Relaxed structures from a DFT study of Rh on Si's site in SiC (P63mc)

They can include metastable forms and reference structures, such as a clean host or a free molecule. Learned potentials proposed many of the starting structures, and made any amorphous part.

A periodic cell (C200RhSi199, charge -1, net moment 2 μB), relaxed in r2SCAN:
400
Lattice="15.3893 0 0 -7.6947 13.3275 0 0 0 20.1545" pbc="T T T"
Si 0 0.001 0.001
Si 6.155 0 -0.001
Si 9.233 0 -0.001
Si -1.539 2.665 -0.001
Si 1.539 2.665 -0.001
Si 7.694 2.667 0
Si -3.079 5.332 -0.001
Si 0 5.331 -0.001
Si 3.079 5.332 -0.001
Si 6.156 5.332 0
Si 9.233 5.332 0
Si -4.618 7.997 0
Si 4.617 7.997 0
Si 7.694 7.997 0.001
Si -6.156 10.663 0.001
Si -3.079 10.662 0
Si 0 10.662 -0.001
Si 3.078 10.662 0
Si 6.156 10.663 0.001
C 0 0.001 1.887
C 6.156 0 1.887
C 9.233 0 1.887
C 1.541 2.665 1.884
C 4.62 2.667 1.882
C 7.694 2.666 1.887
C 10.768 2.667 1.882
C 13.848 2.665 1.884
C 0 5.332 1.883
C 3.08 5.333 1.884
C 6.156 5.332 1.889
C 9.233 5.332 1.889
C 12.308 5.333 1.884
C -4.618 7.998 1.889
C -1.542 7.998 1.882
C 1.541 7.998 1.882
C 4.617 7.998 1.889
C 7.694 7.998 1.889
C -6.156 10.663 1.889
C -3.078 10.662 1.887
C 0 10.662 1.887
C 3.078 10.662 1.887
C 6.156 10.663 1.889
C -4.616 13.325 1.882
C 4.616 13.325 1.882
Si 0 1.779 2.523
Si 3.084 1.775 2.512
Si 6.156 1.777 2.519
Si 9.233 1.777 2.519
Si 12.305 1.775 2.512
Si -1.542 4.443 2.516
Si 1.542 4.443 2.516
Si 4.617 4.442 2.52
Si 7.694 4.443 2.521
Si 10.772 4.442 2.52
Si -3.078 7.108 2.519
Si 0 7.113 2.51
Si 3.078 7.108 2.519
Si 6.156 7.109 2.521
Si 9.233 7.109 2.521
Si -4.617 9.775 2.521
Si -1.539 9.773 2.519
Si 1.539 9.773 2.519
Si 4.617 9.775 2.521
Si 7.694 9.775 2.521
Si -6.156 12.442 2.521
Si -3.078 12.439 2.519
Si 0 12.439 2.519
Si 3.077 12.439 2.519
Si 6.156 12.442 2.521
C 0 1.783 4.413
C 3.092 1.771 4.391
C 6.159 1.776 4.412
C 9.23 1.776 4.412
C 12.297 1.771 4.391
C -1.546 4.446 4.401
C 1.546 4.446 4.401
C 4.618 4.443 4.414
C 7.694 4.443 4.415
C 10.77 4.443 4.414
C -3.079 7.109 4.414
C 0 7.12 4.392
C 3.079 7.109 4.414
C 6.156 7.11 4.416
C 9.233 7.11 4.416
C -4.618 9.776 4.415
C -1.54 9.774 4.412
C 1.539 9.774 4.412
C 4.617 9.776 4.415
C 7.694 9.776 4.416
C -6.156 12.443 4.416
C -3.076 12.437 4.412
C 0 12.438 4.413
C 3.075 12.437 4.412
C 6.156 12.443 4.416
Si 0 0.013 5.043
Si 3.081 0.005 5.035
Si 6.156 0 5.037
Si 9.233 0 5.037
Si 12.308 0.005 5.035
Si 1.549 2.671 5.034
Si 4.618 2.664 5.039
Si 7.694 2.665 5.039
Si 10.77 2.663 5.039
Si 13.84 2.67 5.035
Si -3.077 5.33 5.04
Si 0 5.33 5.014
Si 3.076 5.33 5.04
Si 6.155 5.331 5.04
Si 9.234 5.331 5.04
Si -4.616 7.998 5.039
Si -1.537 7.995 5.035
Si 1.536 7.995 5.035
Si 4.616 7.998 5.039
Si 7.694 7.999 5.039
Si -6.156 10.668 5.04
Si -3.077 10.663 5.038
Si 0 10.661 5.037
Si 3.076 10.663 5.038
Si 6.156 10.668 5.04
C 0 0.014 6.933
C 1.692 2.62 6.871
C 13.696 2.618 6.871
C 4.65 2.667 6.928
C 7.694 2.666 6.928
C 10.739 2.667 6.928
C 3.09 5.333 6.927
C 6.16 5.335 6.929
C 9.229 5.335 6.929
C 12.299 5.333 6.927
C 0.001 5.437 6.856
C -4.62 8.001 6.928
C -1.544 8.005 6.925
C 1.544 8.005 6.925
C 4.62 8.001 6.928
C 7.694 8.001 6.928
C -6.157 10.667 6.929
C -3.077 10.662 6.927
C 0 10.66 6.926
C 3.076 10.662 6.927
C 6.157 10.667 6.929
C -4.603 13.317 6.924
C -1.536 13.325 6.926
C 1.535 13.325 6.926
C 4.602 13.316 6.925
Rh 0 3.546 7.545
Si 1.556 0.896 7.561
Si 4.622 0.893 7.556
Si 7.694 0.889 7.556
Si 10.766 0.893 7.556
Si 13.832 0.895 7.561
Si 3.101 3.553 7.562
Si 6.165 3.555 7.558
Si 9.223 3.555 7.558
Si 12.288 3.552 7.562
Si -1.546 6.214 7.556
Si 1.547 6.214 7.557
Si 4.619 6.222 7.557
Si 7.695 6.224 7.558
Si 10.77 6.222 7.557
Si -3.079 8.886 7.557
Si 0 8.881 7.556
Si 3.079 8.887 7.557
Si 6.156 8.89 7.558
Si 9.232 8.89 7.558
Si -1.538 11.55 7.556
Si 1.537 11.55 7.556
Si 4.613 11.55 7.557
Si -4.614 11.55 7.557
Si 7.694 11.564 7.559
C 1.544 0.891 9.458
C 4.619 0.889 9.455
C 7.694 0.889 9.454
C 10.769 0.889 9.455
C 13.845 0.891 9.459
C 3.086 3.553 9.461
C 6.159 3.556 9.456
C 9.23 3.555 9.456
C 12.303 3.552 9.461
C -1.537 6.215 9.454
C 1.537 6.215 9.454
C 4.617 6.221 9.455
C 7.694 6.222 9.455
C 10.772 6.221 9.455
C -3.078 8.884 9.454
C 0 8.883 9.454
C 3.077 8.884 9.454
C 6.156 8.888 9.455
C 9.233 8.888 9.455
C -1.538 11.55 9.453
C 1.538 11.55 9.453
C -4.615 11.551 9.455
C 4.615 11.551 9.455
C 7.694 11.555 9.455
C 0 3.541 9.63
Si 0 0.01 10.075
Si 3.077 0.003 10.076
Si 6.155 0 10.075
Si 9.233 0 10.075
Si 12.311 0.003 10.076
Si -1.54 2.67 10.097
Si 1.539 2.671 10.097
Si 4.617 2.667 10.079
Si 7.694 2.667 10.077
Si 10.772 2.667 10.079
Si -3.075 5.326 10.075
Si 0 5.316 10.092
Si 3.075 5.326 10.075
Si 6.155 5.332 10.076
Si 9.234 5.332 10.076
Si -4.617 7.996 10.076
Si -1.538 7.989 10.074
Si 1.537 7.989 10.074
Si 4.616 7.996 10.076
Si 7.694 7.999 10.076
Si -6.156 10.666 10.075
Si -3.078 10.661 10.075
Si 0 10.659 10.075
Si 3.077 10.661 10.075
Si 6.156 10.666 10.076
C 0 0.002 11.969
C 3.081 -0.001 11.97
C 6.156 -0.001 11.967
C 9.232 -0.001 11.967
C 1.555 2.656 11.996
C 4.62 2.663 11.972
C 7.694 2.665 11.969
C 10.768 2.663 11.972
C 13.834 2.656 11.996
C -3.078 5.331 11.969
C 0 5.343 11.991
C 3.078 5.331 11.969
C 6.156 5.331 11.968
C 9.233 5.331 11.968
C -4.617 7.997 11.967
C -1.539 7.997 11.968
C 1.539 7.997 11.968
C 4.617 7.997 11.967
C 7.694 7.998 11.967
C -6.156 10.663 11.967
C -3.077 10.661 11.966
C 0 10.661 11.966
C 3.077 10.661 11.967
C 6.155 10.663 11.967
C 4.613 13.326 11.97
Si 0 1.78 12.602
Si 3.083 1.774 12.609
Si 6.156 1.776 12.598
Si 9.232 1.776 12.598
Si 12.305 1.774 12.609
Si -1.538 4.44 12.602
Si 1.538 4.44 12.602
Si 4.616 4.441 12.597
Si 7.694 4.442 12.596
Si 10.773 4.441 12.597
Si -3.077 7.107 12.596
Si 0 7.11 12.605
Si 3.077 7.107 12.596
Si 6.155 7.108 12.596
Si 9.234 7.108 12.595
Si -4.617 9.774 12.595
Si -1.539 9.772 12.595
Si 1.539 9.772 12.595
Si 4.617 9.774 12.595
Si 7.694 9.775 12.595
Si -6.156 12.442 12.596
Si -3.078 12.438 12.596
Si 0 12.438 12.595
Si 3.077 12.438 12.596
Si 6.155 12.442 12.596
C 0 1.776 14.5
C 3.084 1.773 14.504
C 6.157 1.776 14.495
C 9.232 1.776 14.495
C 12.305 1.773 14.504
C -1.54 4.443 14.5
C 1.54 4.443 14.5
C 4.617 4.442 14.494
C 7.694 4.442 14.493
C 10.772 4.442 14.494
C -3.078 7.108 14.494
C 0 7.113 14.501
C 3.078 7.108 14.494
C 6.156 7.108 14.492
C 9.233 7.108 14.492
C -4.617 9.774 14.492
C -1.539 9.774 14.492
C 1.539 9.774 14.493
C 4.617 9.774 14.492
C 7.694 9.774 14.492
C -6.155 12.44 14.494
C -3.077 12.438 14.493
C 0 12.438 14.493
C 3.076 12.438 14.494
C 6.155 12.44 14.494
Si 0 0.001 15.117
Si 6.156 -0.001 15.115
Si 9.233 -0.001 15.115
Si 1.54 2.664 15.117
Si 4.619 2.665 15.119
Si 7.694 2.665 15.116
Si 10.77 2.665 15.119
Si 13.848 2.664 15.117
Si -3.078 5.331 15.116
Si 0 5.332 15.117
Si 3.078 5.331 15.116
Si 6.155 5.331 15.115
Si 9.233 5.331 15.115
Si -4.617 7.997 15.114
Si -1.539 7.997 15.117
Si 1.539 7.997 15.117
Si 4.616 7.997 15.114
Si 7.694 7.997 15.115
Si -6.156 10.663 15.115
Si -3.078 10.662 15.115
Si 0 10.661 15.114
Si 3.077 10.662 15.115
Si 6.155 10.663 15.115
Si -4.615 13.326 15.119
Si 4.615 13.326 15.119
C 0 -0.001 17.006
C 6.156 0 17.005
C 9.233 0 17.005
C -1.54 2.665 17.007
C 1.539 2.665 17.007
C 4.618 2.666 17.007
C 7.694 2.666 17.005
C 10.77 2.666 17.007
C -3.079 5.332 17.006
C 0 5.332 17.007
C 3.079 5.332 17.006
C 6.156 5.332 17.004
C 9.233 5.332 17.004
C -4.618 7.997 17.004
C -1.54 7.997 17.006
C 1.54 7.997 17.006
C 4.617 7.997 17.004
C 7.694 7.997 17.005
C -6.156 10.662 17.004
C -3.078 10.662 17.004
C 0 10.662 17.004
C 3.078 10.662 17.004
C 6.156 10.662 17.004
C -4.617 13.326 17.007
C 4.616 13.326 17.007
Si 1.539 0.888 17.636
Si 4.617 0.888 17.636
Si 7.694 0.889 17.635
Si 10.772 0.888 17.636
Si 13.85 0.888 17.636
Si 0 3.554 17.636
Si 3.078 3.554 17.636
Si 6.156 3.555 17.636
Si 9.232 3.555 17.636
Si 12.311 3.554 17.636
Si -1.54 6.219 17.635
Si 1.539 6.219 17.635
Si 4.617 6.22 17.635
Si 7.694 6.22 17.635
Si 10.772 6.22 17.635
Si -3.079 8.885 17.635
Si 0 8.885 17.635
Si 3.079 8.885 17.635
Si 6.156 8.885 17.635
Si 9.233 8.885 17.635
Si -4.617 11.549 17.636
Si 4.617 11.549 17.636
Si -1.539 11.55 17.635
Si 1.539 11.55 17.635
Si 7.694 11.551 17.636
C 1.539 0.888 19.53
C 4.617 0.889 19.53
C 7.694 0.889 19.53
C 10.772 0.889 19.53
C 13.85 0.888 19.53
C 0 3.554 19.529
C 3.078 3.555 19.53
C 6.157 3.556 19.529
C 9.232 3.556 19.529
C 12.31 3.555 19.53
C -1.54 6.22 19.529
C 1.539 6.22 19.529
C 4.618 6.221 19.53
C 7.694 6.221 19.531
C 10.771 6.221 19.53
C -3.08 8.886 19.529
C 0 8.885 19.529
C 3.079 8.886 19.529
C 6.156 8.886 19.531
C 9.233 8.886 19.531
C -4.617 11.549 19.529
C 4.617 11.549 19.529
C -1.539 11.55 19.53
C 1.539 11.55 19.53
C 7.694 11.55 19.531
Si 4.618 2.667 20.152
Si 10.771 2.667 20.152
Si -1.541 7.997 20.152
Si 1.54 7.997 20.152
Si -4.617 13.326 20.152
Si 4.617 13.326 20.152
